Relaxed structures: Cu2CrS4

In Cu2CrS4, a fraction x of the Cu atoms was replaced by Co. Every composition used one cell of 7 atoms with 2 of these sites, and the atoms and the lattice relaxed.

Cu2CrS4 (P-42m), relaxed in rVV10 (our DFT code):
{"group": "P-42m", "cell": {"a": 5.281, "c": 5.137}, "sites": [["Cr", "1a", 0, 0, 0], ["Cu", "2e", 0, 0.5, 0], ["S", "4n", 0.2294, 0.2294, 0.2546]]}

Cu2CrS4 (P-42m), relaxed in LDA (VASP):
{"group": "P-42m", "cell": {"a": 5.118, "c": 4.955}, "sites": [["Cr", "1a", 0, 0, 0], ["Cu", "2e", 0, 0.5, 0], ["S", "4n", 0.2319, 0.2319, 0.2599]]}

Cu2CrS4 (P-42m), relaxed in optPBE-vdW (VASP):
{"group": "P-42m", "cell": {"a": 5.295, "c": 5.267}, "sites": [["Cr", "1a", 0, 0, 0], ["Cu", "2e", 0, 0.5, 0], ["S", "4n", 0.2278, 0.2278, 0.2481]]}

Cu2CrS4 (P-42m), relaxed in vdW-DF-C09 (SIESTA):
{"group": "P-42m", "cell": {"a": 5.184, "c": 4.933}, "sites": [["Cr", "1a", 0, 0, 0], ["Cu", "2e", 0, 0.5, 0], ["S", "4n", 0.2299, 0.2299, 0.2669]]}

CoCuCrS4 (P222), spin-polarized, relaxed in LDA (VASP) (doubtful):
{"group": "P222", "cell": {"a": 4.823, "b": 5.102, "c": 5.108}, "sites": [["Co", "1c", 0, 0.5, 0], ["Cr", "1a", 0, 0, 0], ["Cu", "1d", 0, 0, 0.5], ["S", "4u", 0.2533, 0.2495, 0.2303]]}

CoCuCrS4 (P222), spin-polarized, relaxed in optPBE-vdW (VASP):
{"group": "P222", "cell": {"a": 5.234, "b": 5.254, "c": 5.281}, "sites": [["Co", "1b", 0.5, 0, 0], ["Cr", "1a", 0, 0, 0], ["Cu", "1d", 0, 0, 0.5], ["S", "4u", 0.2428, 0.2421, 0.7746]]}

CoCuCrS4 (P222), spin-polarized, relaxed in vdW-DF-C09 (SIESTA):
{"group": "P222", "cell": {"a": 4.882, "b": 5.144, "c": 5.171}, "sites": [["Co", "1c", 0, 0.5, 0], ["Cr", "1a", 0, 0, 0], ["Cu", "1d", 0, 0, 0.5], ["S", "4u", 0.2595, 0.2464, 0.2281]]}

Co2CrS4 (P-42m), spin-polarized, relaxed in LDA (VASP) (doubtful):
{"group": "P-42m", "cell": {"a": 5.107, "c": 4.568}, "sites": [["Co", "2e", 0, 0.5, 0], ["Cr", "1a", 0, 0, 0], ["S", "4n", 0.2513, 0.2513, 0.2411]]}

Co2CrS4 (P-42m), spin-polarized, relaxed in optPBE-vdW (VASP):
{"group": "P-42m", "cell": {"a": 5.182, "c": 5.095}, "sites": [["Co", "2e", 0, 0.5, 0], ["Cr", "1a", 0, 0, 0], ["S", "4n", 0.2439, 0.2439, 0.2348]]}

Co2CrS4 (P-42m), spin-polarized, relaxed in vdW-DF-C09 (SIESTA) (doubtful):
{"group": "P-42m", "cell": {"a": 5.143, "c": 4.615}, "sites": [["Co", "2e", 0, 0.5, 0], ["Cr", "1a", 0, 0, 0], ["S", "4n", 0.2488, 0.2488, 0.2494]]}
